Relaxed structures: amorphous Si64B28Ba8 oxynitride with 35% N

A learned potential made each cell by melting and quenching, and DFT then relaxed it at 0 K.

A cell of the glass, with its volume free (B11Ba3N21O38Si25), relaxed in r2SCAN+rVV10:
98
Lattice="10.8265 0 0 0 10.8265 0 0 0 10.8265" pbc="T T T"
Si 10.568 5.243 0.055
Si 2.599 5.697 0.325
B 8.618 6.93 0.31
O 9.971 6.723 0.351
N 1.218 4.818 0.722
N 0.786 1.891 0.769
O 9.8 4.093 0.942
B 5.169 4.719 0.93
O 3.785 4.756 0.926
O 2.831 7.183 0.917
O 9.677 0.224 1.082
O 8.049 7.934 1.068
B 10.463 1.316 1.485
Ba 3.335 0.396 1.637
Ba 7.64 2.945 1.616
Si 0.447 3.43 1.638
N 6.024 4.903 1.998
O 10.105 2.189 2.452
Si 3.138 7.507 2.484
Si 8.185 8.154 2.682
O 4.714 7.214 2.785
N 2.783 9.066 2.84
O 7.902 9.745 3.011
O 1.173 3.777 3.073
Si 5.789 6.077 3.148
O 2.33 6.305 3.271
N 9.531 7.329 3.348
N 7.21 6.972 3.474
O 5.689 0.326 3.643
B 8.478 6.364 3.755
Si 1.684 5.031 3.989
Si 7.227 10.69 4.122
B 5.917 1.61 4.237
O 8.63 5.087 4.221
N 7.422 1.628 4.345
Si 2.287 9.422 4.383
O 5.347 5.257 4.521
Si 10.688 7.482 4.631
N 4.771 2.369 4.671
N 2.472 0.253 4.772
N 0.345 5.663 4.838
O 2.878 4.322 4.883
N 0.792 8.812 4.872
Si 4.44 4.037 5.021
O 9.739 3.055 5.333
Si 9.821 4.703 5.289
Si 3.63 1.152 5.489
O 3.303 8.6 5.54
Si 8.314 2.336 5.669
N 7.369 10.054 5.704
O 9.596 7.552 5.895
O 7.343 3.565 6.113
O 4.78 0.226 6.234
O 3.017 2.038 6.734
O 4.881 4.229 6.691
Si 5.946 10.076 6.694
B 8.356 10.547 6.685
O 9.379 5.162 6.825
Si 3.942 8.053 6.861
N 8.436 1.181 6.973
O 5.461 8.583 6.992
Si 9.826 6.678 7.204
Ba 1.154 10.166 7.27
Si 6.455 3.901 7.376
B 4.981 5.532 7.418
N 3.93 6.437 7.413
O 9.075 9.721 7.522
O 1.878 4.261 7.578
O 0.591 6.671 7.603
Si 2.592 2.874 8.041
N 6.257 5.458 8.063
O 6.478 10.681 8.102
O 2.987 8.333 8.238
Si 7.379 1.213 8.387
N 6.439 2.626 8.44
O 8.995 7.457 8.367
Si 1.198 5.425 8.478
B 3.152 6.962 8.56
B 8.999 8.797 8.571
O 1.392 2.124 8.8
O 3.831 3.029 9.074
O 10.688 4.933 9.284
O 10.476 0.562 9.482
N 2.44 6.093 9.46
Si 5.307 2.858 9.779
Si 6.389 5.892 9.781
O 9.073 9.248 9.852
N 7.779 0.796 10.028
N 5.678 7.412 10.048
Si 1.109 1.145 10.067
O 2.189 0.007 10.154
Si 9.244 10.803 10.35
N 5.761 4.394 10.43
O 7.906 6.017 10.39
B 5.902 8.639 10.424
B 6.369 0.465 10.556
N 5.47 1.506 10.793
O 6.022 9.894 10.806

A cell of the glass, with its volume free (B11Ba3N21O40Si26), relaxed in r2SCAN+rVV10:
101
Lattice="11.0844 0 0 0 11.0844 0 0 0 11.0844" pbc="T T T"
Si 1.147 2.661 0.11
N 2.712 3.28 0.104
O 6.625 4.423 0.082
N 9.315 1.358 0.177
O 6.646 1.733 0.177
N 10.842 9.984 0.499
O 9.716 5.099 0.921
N 3.799 5.31 0.872
Si 6.404 3.149 1.05
O 4.448 7.99 1.145
Si 8.037 1.444 1.18
O 0.55 2.749 1.631
Si 3.437 3.449 1.669
Ba 4.022 10.723 1.681
O 5.009 3.02 1.822
Si 4.379 6.52 1.848
O 7.735 2.902 1.947
Si 0.315 9.877 2.145
O 7.555 0.317 2.262
O 2.818 1.854 2.308
O 0.618 5.839 2.37
N 1.792 9.176 2.427
Si 10.084 5.462 2.464
O 0.501 0.368 2.666
Si 1.238 1.793 2.757
N 5.627 6.169 2.841
O 2.794 4.202 2.959
O 9.246 6.783 2.979
O 2.965 6.797 3.051
O 7.574 8.967 3.125
O 10.193 9.25 3.078
Si 1.929 5.499 3.254
N 10.002 4.217 3.612
Si 8.998 8.278 3.569
Si 7.255 10.507 3.564
Si 2.417 8.334 3.661
B 5.556 5.444 3.929
O 5.669 10.712 4.021
O 1.054 2.476 4.221
O 3.839 8.935 4.201
Si 0.264 3.839 4.642
B 9.188 3.639 4.698
O 7.872 3.373 4.77
O 8.225 10.885 4.824
N 1.409 5.147 4.859
O 1.512 7.816 4.94
N 5.49 4.716 5.043
Si 4.599 10.037 5.128
N 8.859 8.34 5.345
O 7.883 5.729 5.693
N 10.147 3.398 5.785
Si 6.967 4.342 5.754
Si 0.947 6.533 5.771
O 10.446 6.381 5.876
N 3.457 11 5.899
Si 8.842 9.93 6.004
Si 8.927 6.833 6.175
O 5.564 9.352 6.234
O 10.272 10.505 6.539
B 2.564 10.919 6.841
B 10.708 3.116 7.043
Ba 3.991 3.866 7.021
O 6.735 3.646 7.191
O 1.5 6.557 7.3
O 7.84 10.116 7.301
Si 6.321 9.629 7.631
N 0.62 4.018 7.68
Si 11.021 0.117 7.822
N 10.939 1.866 7.781
O 8.75 6.888 7.779
N 1.676 10.9 7.905
B 1.11 2.71 8.128
O 6.335 8.233 8.402
N 2.394 2.371 8.486
Si 1.117 5.459 8.466
O 5.659 10.841 8.509
Ba 7.871 1.911 8.797
O 2.549 5.241 9.206
Si 8.296 6.206 9.175
B 5.825 7.254 9.195
Si 2.282 0.9 9.255
N 10.383 10.641 9.313
N 6.619 6.071 9.377
O 8.846 4.66 9.506
O 4.832 4.395 9.624
B 4.812 10.603 9.636
N 0.011 5.955 9.663
O 0.121 8.334 9.726
O 3.718 0.373 9.773
B 10.479 7.219 9.868
O 4.671 7.355 9.928
B 6.013 4.956 10.079
O 9.117 7.21 10.206
B 10.792 9.533 10.206
O 0.032 3.481 10.353
Si 3.406 4.673 10.464
Si 10.178 4.763 10.494
N 1.138 1.074 10.586
N 5.04 9.677 10.622
Si 10.598 0.437 10.812
B 4.716 8.378 10.903

A cell of the glass, with its volume free (B11Ba4N21O39Si25), relaxed in r2SCAN+rVV10:
100
Lattice="11.233 0 0 0 11.233 0 0 0 11.233" pbc="T T T"
N 9.361 6.102 0.243
N 7.478 3.916 0.333
N 5.097 2.767 0.468
B 10.635 6.066 0.608
B 1.4 0.749 0.841
B 6.397 3.205 1.087
O 2.631 3.997 1.084
O 0.567 5.912 1.072
Si 8.344 5.23 1.293
O 3.164 8.695 1.28
N 2.617 1.272 1.438
Si 3.616 2.67 1.397
B 4.13 7.601 1.39
O 7.271 6.438 1.746
O 0.866 0.078 1.978
N 6.751 9.161 2.432
Ba 9.202 11.026 2.402
B 2.145 0.423 2.528
N 6.681 2.919 2.49
N 4.75 7.123 2.491
O 5.588 0.478 2.638
N 9.08 4.428 2.593
Si 6.335 7.486 2.731
Ba 0.484 4.189 2.921
O 4.052 2.74 2.958
Si 5.469 1.993 3.268
Si 5.932 10.274 3.374
Si 7.918 3.651 3.51
O 2.657 0.055 3.696
O 4.483 9.776 4.058
O 10.456 9.978 4.083
O 6.829 7.235 4.279
O 10.513 7.617 4.429
B 3.253 10.269 4.381
O 8.588 2.452 4.489
O 7.119 4.601 4.564
O 5.607 1.925 4.85
B 10.759 8.943 4.821
O 6.743 10.801 4.788
B 10.194 6.493 5.09
O 0.006 5.523 5.272
Si 7.334 6.053 5.27
O 8.962 6.183 5.516
O 2.622 9.693 5.454
Si 6.12 0.719 5.842
Si 8.667 2.302 6.125
N 0.935 3.022 6.135
O 0.169 9.045 6.077
Ba 4.907 8.368 6.342
O 1.079 0.361 6.467
O 9.949 1.377 6.47
Si 0.57 4.664 6.535
Si 1.376 10.014 6.499
B 2.302 3.341 6.708
N 6.452 6.284 6.653
N 4.903 0.085 6.773
N 7.25 1.652 6.828
O 8.995 3.723 6.843
O 3.251 2.422 6.886
Si 0.235 1.652 6.954
N 2.23 4.784 7.042
Si 4.084 1.21 7.677
O 10.948 4.929 7.869
O 1.176 6.988 8.015
Si 6.948 5.675 8.077
N 1.906 9.502 8.06
Si 9.423 4.581 8.162
Si 6.689 2.422 8.273
O 6.813 4.054 8.29
Si 2.289 5.864 8.364
O 8.545 5.902 8.402
O 3.744 6.621 8.526
N 2.938 0.44 8.677
N 0.376 1.917 8.67
N 5.099 2.13 8.739
Si 0.903 8.344 8.888
B 2.814 10.254 8.873
N 10.585 8.876 9.143
O 6.231 6.518 9.323
Si 1.874 1.421 9.483
O 9.435 3.682 9.512
O 7.541 1.934 9.585
O 1.944 5.277 9.85
Si 4.697 6.234 9.834
O 4.627 4.64 9.95
O 3.529 9.704 9.924
N 2.804 2.746 10.074
Si 4.511 3.026 10.059
B 10.162 9.493 10.218
Si 10.956 2.082 10.308
O 1.615 8.075 10.346
Si 8.391 2.929 10.53
N 0.869 0.834 10.785
Si 1.892 4.007 10.828
Si 3.073 8.468 10.902
O 0.379 3.434 11.037
Ba 7.588 8.144 10.985
O 9.55 1.886 11.14
N 4.283 7.255 11.091
O 9.511 9.933 11.224

A cell of the glass, with its volume free (B11Ba3N21O38Si25), relaxed in r2SCAN+rVV10:
98
Lattice="10.9223 0 0 0 10.9223 0 0 0 10.9223" pbc="T T T"
O 7.847 3.168 0.303
O 0.362 2.082 0.489
N 2.857 4.937 0.575
O 4.165 2.571 0.706
N 8.807 5.347 0.698
Si 7.421 1.745 0.912
O 10.195 7.785 1.048
Si 5.059 1.271 1.161
O 8.82 1.011 1.27
N 0.189 10.472 1.369
Si 10.416 1.105 1.5
O 4.112 0.246 1.88
B 2.747 4.803 1.858
O 6.333 1.816 2.126
Si 10.837 8.9 2.1
Si 8.76 5.137 2.372
O 1.372 8.368 2.678
O 10.654 1.896 2.917
O 7.506 4.254 2.942
O 8.537 6.669 2.968
O 2.61 4.582 3.1
N 10.148 4.495 3.153
O 3.571 7.452 3.29
N 9.847 9.167 3.448
B 10.458 3.088 3.562
B 2.312 8.072 3.601
Ba 2.519 0.574 3.775
Si 8.77 8.046 3.756
O 5.055 3.997 3.934
Si 6.607 4.166 4.284
Si 3.509 4.142 4.466
O 2.875 2.787 4.941
Si 10.391 4.851 4.862
Si 3.755 7.167 4.936
N 10.627 3.179 4.981
O 6.758 5.655 4.982
N 2.344 8.228 5.041
B 7.897 6.309 5.196
N 7.897 7.814 5.18
O 7.229 3.177 5.42
O 0.782 5.578 5.389
N 3.38 5.577 5.417
O 9.119 5.719 5.458
O 6.441 10.103 5.804
O 0.201 0.73 5.868
N 5.091 7.649 5.889
Si 6.575 8.512 6.027
O 5.463 1.573 6.101
O 3.807 10.472 6.13
Si 10.643 2.232 6.331
B 1.79 8.31 6.387
Si 2 5.63 6.519
Si 5.289 0.068 6.557
B 0.149 10.544 6.68
Si 6.411 2.698 6.764
N 1.33 9.731 6.882
O 9.206 2.464 7.001
O 5.479 3.982 7.085
N 1.802 7.186 7.237
B 5.42 7.175 7.246
O 9.86 10.337 7.329
Si 2.73 10.592 7.401
O 0.634 2.62 7.579
N 2.683 4.344 7.586
Ba 9.967 7.526 7.56
N 6.63 7.919 7.645
O 2.726 1.274 7.658
O 10.667 5.093 7.747
Si 4.339 4.668 7.974
O 4.728 6.269 8.008
Si 2.124 2.764 8.106
N 7.108 2.111 8.258
N 5.317 10.916 8.261
Si 8.763 2.584 8.553
O 3.38 9.598 8.584
B 4.708 9.783 8.918
Si 9.347 10.627 8.888
B 10.143 5.05 8.955
N 7.726 10.22 9.029
Si 6.615 0.665 9.146
Si 7.055 8.593 9.242
O 9.457 1.285 9.297
N 9.155 4.048 9.415
O 4.465 4.134 9.503
O 5.422 8.91 9.713
O 10.391 9.745 9.739
N 2.135 2.792 9.816
O 10.404 6.2 9.796
Ba 2.803 7.08 9.861
O 1.426 0.496 10.008
N 8.121 7.633 10.023
B 1.289 1.789 10.435
Si 3.412 3.59 10.641
Si 0.776 10.081 10.695
N 6.279 0.964 10.791
B 8.605 4.201 10.753
O 1.708 8.856 10.842
Si 9.311 6.876 10.888

A cell of the glass, with its volume free (B11Ba3N21O40Si26), relaxed in r2SCAN+rVV10:
101
Lattice="10.874 0 0 0 10.874 0 0 0 10.874" pbc="T T T"
Ba 7.582 5.199 0.26
O 10.806 1.56 0.527
Si 10.653 6.932 0.505
O 6.261 7.399 1.013
Si 4.677 7.762 0.957
Si 9.441 0.858 1.092
B 3.023 2.36 1.143
O 10.66 5.419 1.176
Si 3.17 10.326 1.338
Si 0.331 9.497 1.385
O 3.942 6.479 1.616
O 4.328 9.21 1.636
O 10.701 8.02 1.722
O 6.358 0.564 1.764
N 3.209 3.558 1.79
B 7.358 7.804 1.795
N 3.394 1.063 1.85
O 10.062 10.496 1.949
O 1.783 9.795 2.035
B 6.713 10.19 1.972
O 8.254 6.877 2.1
N 8.625 1.96 2.17
B 0.341 5.127 2.366
N 7.305 9.115 2.35
Si 7.075 1.578 2.888
O 5.964 5.519 3.146
Si 4.37 5.979 3.097
O 6.165 2.891 3.173
B 3.323 3.538 3.159
N 0.071 3.983 3.223
O 1.074 6.055 3.16
B 3.662 1.213 3.252
Si 9.45 3.116 3.33
N 8.381 4.313 3.679
Si 6.766 4.276 3.903
N 3.579 4.754 3.942
O 4.229 7.391 3.916
O 4.229 0.159 3.986
O 3.314 2.332 3.965
O 6.898 0.653 4.254
Si 0.646 5.124 4.44
O 9.809 1.938 4.455
Ba 8.248 7.399 4.516
Si 5.556 0.027 5.002
O 5.734 9.25 5.082
B 3.202 4.762 5.329
Si 4.724 8.003 5.308
O 10.505 6.059 5.403
N 1.78 4.516 5.563
N 6.499 4.524 5.609
O 5.734 6.818 5.879
Si 9.794 1.856 6.042
B 5.46 5.462 5.989
O 3.328 8.31 6.147
Ba 2.544 0.446 6.35
N 4.122 5.066 6.406
N 5.098 0.619 6.463
O 0.483 2.203 6.463
O 9.391 0.442 6.815
N 8.38 2.487 6.755
Si 1.159 3.646 6.876
Si 7.198 3.692 6.96
Si 10.288 6.149 7.06
B 8.274 1.143 7.363
N 10.721 4.557 7.535
N 8.748 6.86 7.456
O 5.998 2.899 7.671
Si 5.688 1.318 7.839
Si 3.325 8.107 7.8
N 2.498 3.446 7.906
Si 3.503 4.946 8.014
O 4.859 8.597 7.995
O 7.673 4.785 8.052
B 7.598 6.199 8.105
N 0.206 7.308 8.087
N 7.295 0.637 8.289
N 2.835 6.527 8.34
O 2.245 9.237 8.377
Si 9.491 7.766 8.809
O 8.983 9.334 8.81
O 4.397 1.492 8.9
B 0.159 4.22 8.916
N 6.663 6.784 8.935
O 1.157 0.662 9.043
Si 1.328 6.59 9.184
Si 3.443 2.795 9.268
O 10.803 2.942 9.317
O 4.278 4.25 9.307
Si 5.786 8.122 9.278
Si 7.863 10.342 9.448
O 0.928 5.055 9.637
Si 1.7 10.114 9.663
O 6.561 9.461 9.883
Si 0.884 1.912 10.145
N 9.414 7.002 10.285
O 4.465 7.851 10.251
N 2.46 2.358 10.591
O 0.459 9.685 10.619
O 2.981 10.318 10.601
O 8.511 0.288 10.736
O 1.284 7.241 10.661

A cell of the glass, with its volume free (B11Ba3N21O38Si25), relaxed in r2SCAN+rVV10:
98
Lattice="10.8363 0 0 0 10.8363 0 0 0 10.8363" pbc="T T T"
Si 9.231 2.45 0.115
O 5.809 2.627 0.216
O 8.372 1.085 0.262
N 4.017 0.755 0.438
N 6.364 7.961 0.37
Si 8.001 10.403 0.547
B 6.087 3.913 0.587
B 3.437 10.451 0.625
O 0.134 4.934 0.667
Si 10.134 8.516 0.749
N 2.828 9.242 0.711
Si 1.634 4.359 0.922
O 1.711 2.76 1.063
Si 10.01 6.164 1.102
O 3.621 6.902 1.102
N 6.371 10.472 1.062
B 6.059 8.988 1.52
N 9.022 9.468 1.606
N 9.038 3.132 1.739
B 3.37 8.175 1.722
O 6.429 4.19 1.911
O 8.651 5.751 1.894
N 0.08 7.423 1.877
O 4.663 8.693 2.177
O 2.21 4.902 2.343
Si 7.983 4.339 2.358
Ba 3.834 2.086 2.812
O 2.599 7.971 2.899
N 6.74 8.754 2.925
Si 1.068 7.708 3.219
Si 8.328 9.157 3.17
Si 9.669 3.01 3.329
O 2.82 0.059 3.629
O 0.158 3.904 3.607
Si 5.319 8.261 3.684
Si 1.456 4.819 3.771
O 9.923 1.584 3.95
N 8.341 3.932 4.018
O 0.544 9.017 4.019
O 8.56 10.507 4.039
O 8.921 7.901 4.077
O 1.019 6.34 4.223
O 5.27 6.725 4.214
B 9.58 0.413 4.549
O 2.478 4.02 4.725
O 4.458 9.033 4.799
Si 3.354 10.215 4.953
Si 7.982 4.614 5.54
Si 9.47 7.386 5.469
O 6.405 4.903 5.625
Si 0.464 9.457 5.599
N 10.324 0.03 5.717
O 4.332 0.52 5.664
O 8.874 5.967 5.81
Si 5.318 6.139 5.762
N 2.107 9.746 6.138
O 4.267 2.777 6.234
Si 3.204 4.055 6.219
N 3.922 5.528 6.438
N 10.567 8.121 6.39
B 3.839 1.46 6.491
O 6.061 7.293 6.64
O 8.241 3.774 6.928
Si 10.14 0.735 7.279
N 10.46 2.405 7.416
N 2.023 3.56 7.36
Ba 1.66 6.653 7.437
N 2.931 1.186 7.542
B 0.592 3.493 7.474
O 6.909 9.32 7.487
B 6.607 7.983 7.696
Si 2.051 10.559 7.679
O 8.629 0.488 7.853
O 10.661 4.637 7.867
O 0.481 10.763 8.064
Si 9.373 3.549 8.15
B 2.332 2.339 8.265
Ba 6.052 3.214 8.378
Si 7.39 10.486 8.58
O 2.462 9.519 8.878
N 6.883 7.368 8.978
N 6.175 0.68 9.168
N 1.905 2.262 9.525
O 4.351 6.592 9.493
N 8.688 3.378 9.64
N 8.006 9.521 9.898
O 1.849 7.296 9.997
B 7.207 8.336 10.059
Si 5.868 6.65 10.174
Si 1.805 8.931 10.236
O 6.018 5.003 10.543
Si 3.127 6.41 10.527
O 2.621 4.887 10.584
O 0.288 9.347 10.597
B 1.177 2.199 10.651
O 9.547 7.194 10.747
Si 5.647 0.804 10.768
O 10.711 1.806 10.788
